Relaxed point defects in ErNiAl2 (Cmcm)

Each is one defect in a periodic cell, named by the atoms that it adds and removes. Nearby atoms may have rearranged, and its site needn't be the most stable one. Unless it was free, the lattice is the bulk crystal's, which may come from another functional.

One interstitial H atom (Al16Er8HNi8), relaxed in r2SCAN with the lattice free:
33
Lattice="-4.0453 -0.0022 -6.8041 0 0.0044 13.6082 8.0906 10.0243 6.8072" pbc="T T T"
Al -1.994 1.592 -3.016
Al -1.994 1.608 -0.386
Al 0.012 3.476 0.334
Er -0.007 0.628 1.669
Ni 2.052 2.916 1.675
Er 2.052 5.651 1.674
Ni 4.072 7.904 1.672
Al 0.012 3.468 3.01
Al -1.994 1.609 3.725
Al 4.076 6.608 3.741
Ni 0.027 2.166 5.078
Er 2.052 4.422 5.063
Ni 2.052 7.179 5.078
Er 4.076 9.423 5.074
Al -1.994 1.592 6.352
Al 4.074 6.608 6.408
Al 0.046 3.479 7.139
Al 6.097 8.46 7.142
H -1.994 1.358 8.349
Er 0.065 0.631 8.473
Ni 2.052 2.899 8.474
Er 2.052 5.66 8.477
Ni 4.077 7.906 8.476
Al 0.046 3.47 9.814
Al 6.097 8.461 9.811
Al 4.073 6.611 10.545
Ni 0.031 2.168 11.882
Er 2.052 4.423 11.888
Ni 2.052 7.183 11.874
Er 4.073 9.426 11.878
Al 4.075 6.61 13.212
Al 6.097 8.473 13.948
Al 6.097 8.478 16.609
